Relaxed surfaces of CaLi4O6 (P-6c2)

Miller indices refer to the conventional cell with roughly a = 5.5 Å, c = 8.1 Å. A slab's termination, or an adsorbate's site, needn't be the most stable one. Unless it was free, the lattice is the bulk crystal's, which may come from another functional.

A (0001) slab (8 Ca, 32 Li and 48 O atoms), relaxed in r2SCAN+rVV10 with the first 40 atoms held:
88
Lattice="5.6078 0 0 0 9.7129 0 0 0 31.7675" pbc="T T F"
O 0.796 1.656 13.038
O 3.84 3.339 13.038
O 0.972 4.718 13.038
O 3.6 6.512 13.038
O 1.036 8.196 13.038
O 3.776 9.574 13.038
Li 2.023 0.144 13.79
Li 4.471 1.68 13.79
Li 1.918 3.033 13.79
Li 4.827 5.001 13.79
Li 1.668 6.536 13.79
Li 4.721 7.889 13.79
O 0.796 1.656 14.543
O 3.84 3.339 14.543
O 0.972 4.718 14.543
O 3.6 6.512 14.543
O 1.036 8.196 14.543
O 3.776 9.574 14.543
Ca 0 0 15.884
Li 0 3.238 15.884
Ca 2.804 4.856 15.884
Li 2.804 8.094 15.884
O 4.812 1.656 17.225
O 1.768 3.339 17.225
O 4.636 4.718 17.225
O 2.008 6.512 17.225
O 4.572 8.196 17.225
O 1.832 9.574 17.225
Li 3.585 0.144 17.977
Li 1.136 1.68 17.977
Li 3.69 3.033 17.977
Li 0.781 5.001 17.977
Li 3.94 6.536 17.977
Li 0.886 7.889 17.977
O 4.812 1.656 18.73
O 1.768 3.339 18.73
O 4.636 4.718 18.73
O 2.008 6.512 18.73
O 4.572 8.196 18.73
O 1.832 9.574 18.73
Ca 5.222 9.271 8.34
O 1.861 9.474 8.382
O 4.852 4.731 8.764
O 4.609 1.59 8.896
Li 3.537 5.919 8.985
O 2.106 3.014 9.229
Li 3.952 3.253 9.33
Li 0.953 4.45 9.305
O 4.403 7.509 9.287
Li 2.881 1.178 9.605
Li 0.67 1.949 9.57
O 1.809 6.15 9.605
Li 2.389 8.062 9.558
O 1.326 0.063 9.757
O 4.654 4.817 10.274
Li 0.005 6.45 10.27
O 4.086 8.573 10.288
O 4.55 1.712 10.407
O 1.607 3.149 10.652
O 1.688 6.872 10.924
Ca 2.739 4.895 11.58
Ca 5.606 9.697 11.614
Li 5.59 3.252 11.88
Li 2.866 8.017 12.041
Li 5.545 3.16 19.726
Li 2.821 8.109 19.887
Ca 0.065 0.038 20.188
Ca 2.806 4.841 20.154
O 1.116 2.016 20.844
O 1.197 8.006 21.116
O 3.862 6.569 21.361
Li 2.799 1.594 21.497
O 4.325 3.716 21.479
O 3.758 9.673 21.493
O 1.478 4.919 22.01
O 0.995 1.293 22.162
Li 0.415 3.206 22.209
Li 5.531 6.035 22.162
Li 2.134 6.806 22.198
Li 4.459 8.109 22.437
O 4.009 2.653 22.481
O 0.698 7.87 22.539
Li 1.851 9.306 22.463
Li 4.875 1.063 22.783
O 3.803 6.446 22.872
O 3.56 9.587 23.003
Ca 3.189 4.415 23.428
O 0.943 4.617 23.386

A (0001) slab (4 Ca, 16 Li and 24 O atoms), relaxed in r2SCAN+rVV10 with the first 17 atoms held:
44
Lattice="5.6078 0 0 -2.8039 4.8565 0 0 0 30.4264" pbc="T T F"
Li 3.585 0.144 12.449
Li 1.136 1.68 12.449
Li 3.69 3.033 12.449
O -0.796 1.656 13.201
O 1.768 3.339 13.201
O -0.972 4.718 13.201
Ca 0 0 14.543
Li 0 3.238 14.543
O 0.796 1.656 15.884
O -1.768 3.339 15.884
O 0.972 4.718 15.884
Li 2.023 0.144 16.636
Li 4.471 1.68 16.636
Li 1.918 3.033 16.636
O 0.796 1.656 17.388
O -1.768 3.339 17.388
O 0.972 4.718 17.388
Li 2.043 0.058 8.055
O 0.806 1.51 8.054
Li 4.537 1.74 8.055
Li 1.832 3.059 8.055
O -1.899 3.404 8.054
O 1.093 4.799 8.054
O 1.074 1.932 9.405
O -1.668 2.961 9.405
O 0.594 4.82 9.405
Ca 0 0 10.161
Li 0 3.238 10.563
O -0.763 1.632 11.713
O 1.772 3.379 11.713
O -1.009 4.701 11.713
Li 0 3.238 18.498
Ca 0 0 18.725
O -0.799 1.632 20.122
O 1.789 3.349 20.122
O -0.991 4.732 20.122
Li 3.594 0.187 20.768
Li 1.168 1.651 20.768
Li 3.649 3.019 20.768
O -0.789 1.629 21.733
O 1.788 3.359 21.733
O -0.999 4.725 21.733
Li 0 3.238 22.271
Ca 0 0 23.016
